Relaxed surfaces of Ca2Ta2O7 (Imma)

Miller indices refer to the conventional cell with roughly a = 7.3 Å, b = 10.2 Å, c = 7.7 Å. A slab's termination, or an adsorbate's site, needn't be the most stable one. Unless it was free, the lattice is the bulk crystal's, which may come from another functional.

A (110) slab (16 Ca, 56 O and 16 Ta atoms), relaxed in r2SCAN with the first 38 atoms held:
88
Lattice="7.3746 0 0 -0.2296 12.903 0 0 0 27.0012" pbc="T T F"
O 5.365 0.823 11.435
O 1.563 7.274 11.435
O 7.269 4.877 11.497
O 3.467 11.328 11.497
Ca -0.037 2.151 12.003
Ca 3.65 2.151 12.003
Ta 1.749 5.377 12.003
Ta 5.437 5.377 12.003
Ca -0.152 8.603 12.003
Ca 3.536 8.603 12.003
Ta 1.635 11.829 12.003
Ta 5.322 11.829 12.003
O 3.605 5.877 12.509
O -0.197 12.329 12.509
O 1.936 3.48 12.571
O 5.508 9.931 12.571
O 5.337 3.738 13.083
O 1.535 10.19 13.083
O 2.436 0.042 13.501
O 6.008 6.494 13.501
O 1.369 5.746 13.918
O 4.942 12.198 13.918
O 7.045 2.145 14.43
O 3.243 8.597 14.43
O 4.139 1.846 14.493
O 0.337 8.298 14.493
Ca 0.002 0.001 14.998
Ta 3.689 0.001 14.998
Ca 1.788 3.227 14.998
Ta 5.476 3.227 14.998
Ta -0.113 6.453 14.998
Ca 3.575 6.453 14.998
Ta 1.674 9.679 14.998
Ca 5.361 9.679 14.998
O 6.812 4.608 15.504
O 3.01 11.059 15.504
O 3.906 4.309 15.566
O 0.104 10.761 15.566
O 5.75 10.634 7.646
O 1.379 9.941 8.053
O 5.235 3.268 8.292
O 4.21 6.012 8.384
O 0.346 12.738 8.379
O 2.428 2.893 8.464
O 6.951 6.464 8.534
O 3.446 0.263 8.722
Ta -0.163 10.772 8.738
Ca 3.678 10.829 8.828
Ta 3.82 4.244 8.94
Ca 1.541 7.821 9.036
Ca 5.723 0.899 9.116
Ta 1.801 1.105 9.113
Ca 0.121 4.26 9.087
Ta 5.471 7.508 9.149
O 3.849 8.572 9.351
O 6.751 8.896 9.551
O 0.179 2.139 9.726
O 2.199 4.97 10.1
O 5.79 11.528 10.115
O 0.985 10.9 10.506
O 4.66 4.138 10.648
O 2.035 0.773 10.982
O 5.47 7.069 10.962
O 5.66 7.252 15.92
O 2.087 0.78 16.068
O 5.157 0.102 16.354
O 0.948 6.469 16.553
O 5.582 2.633 16.914
O 1.726 9.115 16.872
O 1.814 3.066 17.424
O 3.488 7.008 17.401
O 5.108 9.417 17.422
Ta 5.368 7.492 17.745
Ta 1.873 1.131 17.936
Ca 0.055 4.512 17.858
Ca 3.543 4.618 17.912
Ca 7.171 10.454 17.921
Ta 5.472 0.893 18.048
Ca 3.286 10.535 18.136
Ta 1.691 7.524 18.284
O 1.571 12.172 18.274
O 5.567 5.714 18.404
O -0.015 1.328 18.452
O 7.126 8.059 18.495
O 3.69 1.387 18.683
O 5.377 12.089 18.715
O 1.7 5.778 18.986
O 2.518 8.737 19.378

A (100) slab (12 Ca, 42 O and 12 Ta atoms), relaxed in r2SCAN with the first 26 atoms held:
66
Lattice="7.4885 0 0 0 10.3739 0 0 0 26.7305" pbc="T T F"
Ca 1.872 2.593 11.531
Ta 5.616 2.593 11.531
Ta 1.872 7.78 11.531
Ca 5.616 7.78 11.531
O 4.255 1.22 11.883
O 4.255 3.967 11.883
O 3.233 6.407 11.883
O 3.233 9.154 11.883
Ca 0 0 13.365
Ta 3.744 0 13.365
O 2.015 0.983 13.365
O 6.288 2.593 13.365
O 2.015 4.204 13.365
Ca 0 5.187 13.365
Ta 3.744 5.187 13.365
O 5.473 6.17 13.365
O 1.2 7.78 13.365
O 5.473 9.39 13.365
O 4.255 1.22 14.848
O 4.255 3.967 14.848
O 3.233 6.407 14.848
O 3.233 9.154 14.848
Ca 1.872 2.593 15.2
Ta 5.616 2.593 15.2
Ta 1.872 7.78 15.2
Ca 5.616 7.78 15.2
O 3.449 6.426 7.627
O 3.449 9.135 7.627
Ta 2.238 7.78 7.955
Ca 5.607 7.78 8.081
O 0.569 6.435 8.235
O 0.569 9.126 8.235
Ca 3.897 0.422 9.554
Ca 3.897 4.765 9.554
O 5.746 6.094 9.622
O 5.746 9.467 9.622
O 4.888 2.593 9.721
O 1.694 0.871 9.777
O 1.694 4.316 9.777
Ta 0.12 5.352 9.784
O 2.567 7.78 9.767
Ta 0.12 10.209 9.784
O 6.966 1.187 11.126
O 6.966 4 11.126
O 0.402 6.479 11.255
O 0.402 9.082 11.255
O 0.402 6.479 15.476
O 0.402 9.082 15.476
O 6.966 1.187 15.604
O 6.966 4 15.604
Ta 0.12 5.352 16.946
Ta 0.12 10.209 16.946
O 1.694 0.871 16.954
O 4.888 2.593 17.01
O 1.694 4.316 16.954
O 2.567 7.78 16.964
O 5.746 6.094 17.108
O 5.746 9.467 17.108
Ca 3.897 0.422 17.177
Ca 3.897 4.765 17.177
O 0.569 6.435 18.495
O 0.569 9.126 18.495
Ca 5.607 7.78 18.649
Ta 2.238 7.78 18.775
O 3.449 6.426 19.104
O 3.449 9.135 19.104

A (110) slab (8 Ca, 28 O and 8 Ta atoms), relaxed in r2SCAN with the first 19 atoms held:
44
Lattice="7.3746 0 0 -3.5725 6.4515 0 0 0 26.5839" pbc="T T F"
O 4.056 4.295 11.435
O -0.413 3.996 11.497
Ta 0.037 2.151 12.003
Ca 3.724 2.151 12.003
Ta -1.749 5.377 12.003
Ca 1.938 5.377 12.003
O 0.487 0.306 12.509
O 3.393 0.008 12.571
O 1.519 2.858 13.083
O 6.158 2.11 13.501
O -1.888 4.866 13.918
O 2.085 5.124 14.43
O 3.754 2.727 14.493
Ca 3.685 0.001 14.998
Ca 7.372 0.001 14.998
Ta 1.899 3.227 14.998
Ta 5.586 3.227 14.998
O 0.044 3.727 15.504
O 1.713 1.33 15.566
O -0.82 6.405 7.697
O 1.813 2.873 8.112
O -0.068 0.654 8.615
O 5.631 2.879 8.585
Ca -0.044 4.425 8.705
Ta 1.873 1.117 8.796
Ca 3.592 4.042 9.049
Ta 5.524 1.099 9.259
O 1.694 5.617 9.586
O 3.645 1.636 9.706
O -1.648 5.994 10.236
O 1.232 2.087 10.624
O 5.831 1.346 11.118
O 5.729 1.459 16.155
O 4.821 4.464 16.483
O 2.28 3.538 17.105
O 3.875 0.071 17.46
Ca 1.996 1.319 17.845
Ca 0.089 4.31 17.848
Ta 5.507 1.099 17.979
Ta 3.957 4.329 18.128
O -0.274 2.047 18.404
O 2.731 5.831 18.488
O 4.248 2.461 18.709
O -1.967 5.095 18.941

A (011) slab (8 Ca, 28 O and 8 Ta atoms), relaxed in r2SCAN with the first 19 atoms held:
44
Lattice="7.3377 0 0 3.6688 6.3972 0 0 0 27.1637" pbc="T T F"
O 5.855 4.931 11.375
O 8.82 4.931 11.375
Ta 1.834 3.021 11.674
Ta 5.503 3.021 11.674
Ca 3.669 6.22 11.674
Ta 7.338 6.22 11.674
O 2.186 1.111 11.974
O 5.151 1.111 11.974
O 7.338 2.628 12.219
O 2.186 3.338 13.582
O 5.151 3.338 13.582
O 7.338 6.005 13.652
O 3.669 5.838 13.884
Ca 1.834 0.83 14.71
Ca 5.503 0.83 14.71
Ta 3.669 4.028 14.71
Ca 7.338 4.028 14.71
O 3.669 2.219 15.537
O 7.338 2.052 15.769
O 5.747 1.165 7.649
O 7.483 3.639 7.783
O 3.746 4.163 8.093
Ca 9.257 5.188 8.511
Ta 7.079 2 8.608
Ca 3.728 2.146 8.669
Ca 5.548 5.047 8.819
O 0.313 0.331 9.432
O 3.663 0.093 9.769
O 1.533 2.671 9.821
O 5.787 2.755 9.777
O 3.691 3.47 11.295
O 5.33 4.825 15.841
O 9.696 4.739 15.973
Ta 7.388 1.898 17.603
O 7.393 5.549 17.579
Ta 5.552 5.027 17.655
O 1.468 0.533 17.847
O 6.002 0.597 17.787
Ca 3.66 2.026 17.823
O 8.832 3.082 18.126
O 6.075 3.205 18.167
Ta 9.247 5.054 18.229
O 3.84 4.489 18.347
O 8.926 5.316 19.916

A (130) slab (16 Ca, 56 O and 16 Ta atoms), relaxed in r2SCAN with the first 39 atoms held:
88
Lattice="7.4885 0 0 -3.7443 12.1675 0 0 0 28.7526" pbc="T T F"
O 3.233 3.606 11.858
Ta 0 1.108 12.03
Ca 3.744 1.108 12.03
Ca -1.872 7.191 12.03
Ta 1.872 7.191 12.03
O 0.511 10.777 12.202
O 3.233 11.414 12.502
O 5.473 4.846 12.705
O 2.544 8.851 12.812
O 1.729 0.688 12.92
O 3.233 6.288 13.122
O 0.511 6.924 13.422
Ca 0 4.426 13.594
Ta 3.744 4.426 13.594
Ca -1.872 10.51 13.594
Ta 1.872 10.51 13.594
O -0.511 1.928 13.766
O 4.255 2.565 14.066
O -1.729 8.164 14.269
O 4.945 0.002 14.376
O 2.015 4.007 14.484
O 0.511 9.606 14.686
O 3.233 10.243 14.986
Ca 1.872 1.661 15.158
Ta 5.616 1.661 15.158
Ta 0 7.745 15.158
Ca 3.744 7.745 15.158
O 4.255 5.247 15.33
O -0.511 5.884 15.63
O -2.015 11.483 15.833
O 6.288 3.321 15.94
O 1.729 7.326 16.048
O 6.978 0.758 16.25
O 4.255 1.394 16.551
Ca 1.872 4.98 16.722
Ta 5.616 4.98 16.722
Ca 0 11.064 16.722
Ta 3.744 11.064 16.722
O -0.511 8.566 16.894
O 0.75 0.436 7.65
O 2.6 6.892 7.987
O 3.825 0.558 8.108
Ta 2.132 0.347 8.807
Ca 6.026 0.332 8.827
Ca 0.49 6.359 8.816
O 0.753 4.148 8.933
O -1.787 6.58 8.99
Ta 3.863 6.394 9.179
O -1.228 10.658 9.358
O 3.644 4.57 9.516
O 1.636 10.473 9.781
O 2.503 1.921 9.959
O 0.579 0.202 10.33
Ta 1.854 3.682 10.333
Ta 0.016 9.877 10.59
O 3.536 7.506 10.697
O 0.545 8.024 10.668
Ca 3.832 10.081 10.678
Ca 5.476 3.666 10.772
O 5.756 1.461 11.041
O 1.493 5.623 10.983
O 0.414 3.06 11.497
O -1.679 9.378 11.56
O 1.984 2.699 17.124
O 4.329 9.098 17.108
O 2.051 10.526 17.506
O 4.179 4.236 17.809
O -0.248 4.504 17.928
O -1.805 6.437 18.011
Ca 2.048 8.377 18.25
Ta 3.485 2.016 18.294
Ca 0.013 2.124 18.285
O -3.108 11.961 18.258
Ta -1.909 8.564 18.548
O 3.448 0.129 18.588
O 1.81 5.911 19.08
O 5.147 2.122 19.22
Ta -0.104 5.953 19.244
O -0.163 7.869 19.36
O -1.689 10.158 19.395
O 4.106 7.856 19.47
O 2.026 1.912 19.615
Ca 4.097 5.62 19.721
Ta -1.94 12.095 20.065
Ca 5.261 0.125 20.339
O -1.103 5.347 20.599
O 0.128 0.046 20.833
O -0.555 11.987 21.257
